Relaxed crystal structures

Ti6SiSb (Pm-3), relaxed in r2SCAN:
{"group": "Pm-3", "cell": {"a": 5.13}, "sites": [["Ti", "6f", 0.26, 0, 0.5], ["Sb", "1a", 0, 0, 0], ["Si", "1b", 0.5, 0.5, 0.5]]}

Zr6SnSi (Pm-3), relaxed in r2SCAN:
{"group": "Pm-3", "cell": {"a": 5.539}, "sites": [["Zr", "6f", 0.2545, 0, 0.5], ["Sn", "1a", 0, 0, 0], ["Si", "1b", 0.5, 0.5, 0.5]]}

Ti6WSi (Pm-3), relaxed in r2SCAN:
{"group": "Pm-3", "cell": {"a": 5.072}, "sites": [["Ti", "6f", 0.2516, 0, 0.5], ["W", "1a", 0, 0, 0], ["Si", "1b", 0.5, 0.5, 0.5]]}

Zr6AlSi (Pm-3), relaxed in r2SCAN:
{"group": "Pm-3", "cell": {"a": 5.491}, "sites": [["Zr", "6f", 0.2509, 0, 0.5], ["Al", "1a", 0, 0, 0], ["Si", "1b", 0.5, 0.5, 0.5]]}

Zr3Si (Pm-3n), relaxed in r2SCAN:
{"group": "Pm-3n", "cell": {"a": 5.437}, "sites": [["Zr", "6c", 0.25, 0, 0.5], ["Si", "2a", 0, 0, 0]]}

Sc6OsSi (Pm-3), relaxed in r2SCAN:
{"group": "Pm-3", "cell": {"a": 5.443}, "sites": [["Sc", "6f", 0.2461, 0, 0.5], ["Os", "1a", 0, 0, 0], ["Si", "1b", 0.5, 0.5, 0.5]]}

Sc3Os (Pm-3n), relaxed in r2SCAN:
{"group": "Pm-3n", "cell": {"a": 5.389}, "sites": [["Sc", "6c", 0.25, 0, 0.5], ["Os", "2a", 0, 0, 0]]}
